Relaxed structures from a DFT study of the reaction H* + H* → H2(g) (recombinative desorption) at the two atoms of one dimer (Si-H and C-H) on H-covered Si(001)-2×1

They can include metastable forms and reference structures, such as a clean host or a free molecule. Learned potentials proposed many of the starting structures, and made any amorphous part.

A slab (CH48Si111), relaxed in r2SCAN+rVV10 with the first 64 atoms held:
160
Lattice="15.3748 0 0 0 15.3748 0 0 0 22.5" pbc="T T F"
H 1.922 0.789 6
H 5.766 0.789 6
H 9.609 0.789 6
H 13.453 0.789 6
H 1.922 3.055 6
H 5.766 3.055 6
H 9.609 3.055 6
H 13.453 3.055 6
H 1.922 4.633 6
H 5.766 4.633 6
H 9.609 4.633 6
H 13.453 4.633 6
H 1.922 6.899 6
H 5.766 6.899 6
H 9.609 6.899 6
H 13.453 6.899 6
H 1.922 8.476 6
H 5.766 8.476 6
H 9.609 8.476 6
H 13.453 8.476 6
H 1.922 10.742 6
H 5.766 10.742 6
H 9.609 10.742 6
H 13.453 10.742 6
H 1.922 12.32 6
H 5.766 12.32 6
H 9.609 12.32 6
H 13.453 12.32 6
H 1.922 14.586 6
H 5.766 14.586 6
H 9.609 14.586 6
H 13.453 14.586 6
Si 1.922 1.922 6.968
Si 5.766 1.922 6.968
Si 9.609 1.922 6.968
Si 13.453 1.922 6.968
Si 1.922 5.766 6.968
Si 5.766 5.766 6.968
Si 9.609 5.766 6.968
Si 13.453 5.766 6.968
Si 1.922 9.609 6.968
Si 5.766 9.609 6.968
Si 9.609 9.609 6.968
Si 13.453 9.609 6.968
Si 1.922 13.453 6.968
Si 5.766 13.453 6.968
Si 9.609 13.453 6.968
Si 13.453 13.453 6.968
Si 0 1.922 8.327
Si 3.844 1.922 8.327
Si 7.687 1.922 8.327
Si 11.531 1.922 8.327
Si 0 5.766 8.327
Si 3.844 5.766 8.327
Si 7.687 5.766 8.327
Si 11.531 5.766 8.327
Si 0 9.609 8.327
Si 3.844 9.609 8.327
Si 7.687 9.609 8.327
Si 11.531 9.609 8.327
Si 0 13.453 8.327
Si 3.844 13.453 8.327
Si 7.687 13.453 8.327
Si 11.531 13.453 8.327
Si 3.881 0 9.687
Si 7.663 0 9.693
Si 11.565 0 9.687
Si 15.34 0 9.688
Si 3.881 3.847 9.691
Si 7.651 3.842 9.682
Si 11.575 3.842 9.678
Si 15.332 3.85 9.696
Si 3.871 7.687 9.683
Si 7.634 7.687 9.663
Si 11.566 7.687 9.674
Si 15.349 7.687 9.674
Si 3.881 11.528 9.691
Si 7.651 11.532 9.683
Si 11.575 11.533 9.678
Si 15.332 11.524 9.696
Si 9.617 3.819 10.933
Si 9.589 7.687 10.907
Si 9.618 11.556 10.933
Si 1.924 0 10.959
Si 9.62 0 10.977
Si 1.92 3.847 10.961
Si 1.92 7.687 10.959
Si 1.92 11.528 10.961
Si 5.772 0 11.133
Si 13.449 0 11.134
Si 5.774 3.853 11.142
Si 5.76 7.687 11.12
Si 13.465 7.687 11.104
Si 5.774 11.521 11.142
Si 13.437 3.867 11.153
Si 13.437 11.508 11.153
Si 9.597 5.756 12.197
Si 9.597 9.619 12.197
Si 1.924 1.923 12.274
Si 9.62 1.928 12.289
Si 1.917 5.768 12.279
Si 1.917 9.606 12.278
Si 9.62 13.447 12.289
Si 1.924 13.452 12.274
Si 5.774 1.925 12.537
Si 13.449 1.931 12.533
Si 5.782 5.789 12.543
Si 5.783 9.585 12.543
Si 5.774 13.449 12.538
Si 13.449 13.444 12.533
Si 13.413 5.815 12.553
Si 13.413 9.559 12.553
Si 11.326 6.004 13.741
Si 11.326 9.371 13.741
Si 0.11 1.924 13.766
Si 3.736 1.924 13.77
Si 7.808 1.932 13.782
Si 11.429 1.983 13.789
Si 0.095 5.776 13.769
Si 3.736 5.771 13.77
Si 7.848 5.79 13.75
Si 0.095 9.599 13.769
Si 3.737 9.603 13.771
Si 7.848 9.585 13.75
Si 7.808 13.443 13.782
Si 11.429 13.392 13.789
Si 0.11 13.451 13.766
Si 3.736 13.451 13.77
C 10.781 7.687 14.584
Si 8.814 7.687 14.813
Si 0.716 0 14.985
Si 3.125 0 14.987
Si 8.42 0 14.991
Si 10.83 0 14.99
Si 0.712 3.85 14.983
Si 3.122 3.848 14.986
Si 8.422 3.873 14.98
Si 10.824 3.99 14.967
Si 0.721 7.687 14.995
Si 3.126 7.687 14.996
Si 10.824 11.385 14.967
Si 0.712 11.525 14.983
Si 3.122 11.527 14.986
Si 8.421 11.502 14.979
H 11.172 7.687 15.611
H 8.573 7.687 16.286
H 0.181 0 16.379
H 3.658 0 16.382
H 7.891 0 16.387
H 11.348 0 16.39
H 0.181 3.844 16.378
H 3.652 3.848 16.382
H 7.882 3.899 16.372
H 11.352 3.97 16.366
H 0.183 7.687 16.389
H 3.665 7.688 16.388
H 11.352 11.405 16.366
H 0.181 11.53 16.378
H 3.652 11.527 16.382
H 7.882 11.475 16.371

A slab (CH46Si111), relaxed in r2SCAN+rVV10 with the first 64 atoms held:
158
Lattice="15.3748 0 0 0 15.3748 0 0 0 22.5" pbc="T T F"
H 1.922 0.789 6
H 5.766 0.789 6
H 9.609 0.789 6
H 13.453 0.789 6
H 1.922 3.055 6
H 5.766 3.055 6
H 9.609 3.055 6
H 13.453 3.055 6
H 1.922 4.633 6
H 5.766 4.633 6
H 9.609 4.633 6
H 13.453 4.633 6
H 1.922 6.899 6
H 5.766 6.899 6
H 9.609 6.899 6
H 13.453 6.899 6
H 1.922 8.476 6
H 5.766 8.476 6
H 9.609 8.476 6
H 13.453 8.476 6
H 1.922 10.742 6
H 5.766 10.742 6
H 9.609 10.742 6
H 13.453 10.742 6
H 1.922 12.32 6
H 5.766 12.32 6
H 9.609 12.32 6
H 13.453 12.32 6
H 1.922 14.586 6
H 5.766 14.586 6
H 9.609 14.586 6
H 13.453 14.586 6
Si 1.922 1.922 6.968
Si 5.766 1.922 6.968
Si 9.609 1.922 6.968
Si 13.453 1.922 6.968
Si 1.922 5.766 6.968
Si 5.766 5.766 6.968
Si 9.609 5.766 6.968
Si 13.453 5.766 6.968
Si 1.922 9.609 6.968
Si 5.766 9.609 6.968
Si 9.609 9.609 6.968
Si 13.453 9.609 6.968
Si 1.922 13.453 6.968
Si 5.766 13.453 6.968
Si 9.609 13.453 6.968
Si 13.453 13.453 6.968
Si 0 1.922 8.327
Si 3.844 1.922 8.327
Si 7.687 1.922 8.327
Si 11.531 1.922 8.327
Si 0 5.766 8.327
Si 3.844 5.766 8.327
Si 7.687 5.766 8.327
Si 11.531 5.766 8.327
Si 0 9.609 8.327
Si 3.844 9.609 8.327
Si 7.687 9.609 8.327
Si 11.531 9.609 8.327
Si 0 13.453 8.327
Si 3.844 13.453 8.327
Si 7.687 13.453 8.327
Si 11.531 13.453 8.327
Si 3.882 0 9.688
Si 7.665 0 9.694
Si 11.566 0 9.687
Si 15.342 0 9.687
Si 3.875 3.846 9.69
Si 7.642 3.839 9.674
Si 11.575 3.84 9.675
Si 15.328 3.851 9.697
Si 3.877 7.687 9.686
Si 7.653 7.687 9.673
Si 11.565 7.687 9.679
Si 15.348 7.687 9.677
Si 3.875 11.529 9.69
Si 7.642 11.536 9.674
Si 11.575 11.535 9.675
Si 15.328 11.524 9.697
Si 9.608 3.794 10.912
Si 9.602 7.687 10.939
Si 9.608 11.581 10.912
Si 1.924 0 10.959
Si 9.622 0 10.978
Si 1.917 3.847 10.961
Si 1.922 7.687 10.96
Si 1.917 11.528 10.961
Si 5.774 0 11.135
Si 13.451 0 11.132
Si 5.769 3.846 11.137
Si 5.773 7.687 11.124
Si 13.463 7.687 11.111
Si 5.769 11.528 11.137
Si 13.434 3.868 11.157
Si 13.434 11.506 11.157
Si 9.623 5.717 12.193
Si 9.623 9.658 12.193
Si 1.924 1.923 12.275
Si 9.624 1.924 12.286
Si 1.916 5.768 12.279
Si 1.916 9.607 12.279
Si 1.924 13.452 12.275
Si 9.624 13.451 12.286
Si 5.775 1.925 12.541
Si 13.451 1.929 12.532
Si 5.773 5.779 12.54
Si 5.773 9.595 12.539
Si 5.775 13.45 12.541
Si 13.451 13.445 12.532
Si 13.411 5.814 12.563
Si 13.411 9.561 12.563
Si 7.839 5.713 13.744
Si 7.839 9.661 13.743
Si 0.11 1.924 13.767
Si 3.736 1.923 13.771
Si 7.814 1.924 13.781
Si 11.432 1.979 13.788
Si 0.097 5.776 13.771
Si 3.733 5.768 13.773
Si 11.332 5.999 13.771
Si 11.333 9.376 13.771
Si 0.097 9.599 13.771
Si 3.733 9.607 13.773
Si 11.432 13.396 13.788
Si 0.11 13.451 13.767
Si 3.736 13.452 13.771
Si 7.814 13.45 13.781
C 10.678 7.687 14.321
Si 8.888 7.687 14.419
Si 0.716 0 14.986
Si 3.125 0 14.989
Si 8.427 0 14.992
Si 10.835 0 14.985
Si 0.711 3.849 14.985
Si 3.121 3.845 14.989
Si 8.451 3.835 15.008
Si 10.848 3.971 14.989
Si 0.723 7.687 14.998
Si 3.128 7.687 14.996
Si 10.848 11.404 14.989
Si 0.711 11.525 14.985
Si 3.121 11.53 14.989
Si 8.451 11.54 15.007
H 0.181 0 16.38
H 3.658 0 16.384
H 7.894 0 16.387
H 11.357 0 16.384
H 0.18 3.843 16.38
H 3.653 3.847 16.384
H 7.888 3.874 16.389
H 11.365 3.926 16.39
H 0.19 7.687 16.393
H 3.671 7.688 16.387
H 11.365 11.449 16.39
H 0.18 11.531 16.38
H 3.653 11.529 16.384
H 7.888 11.499 16.389
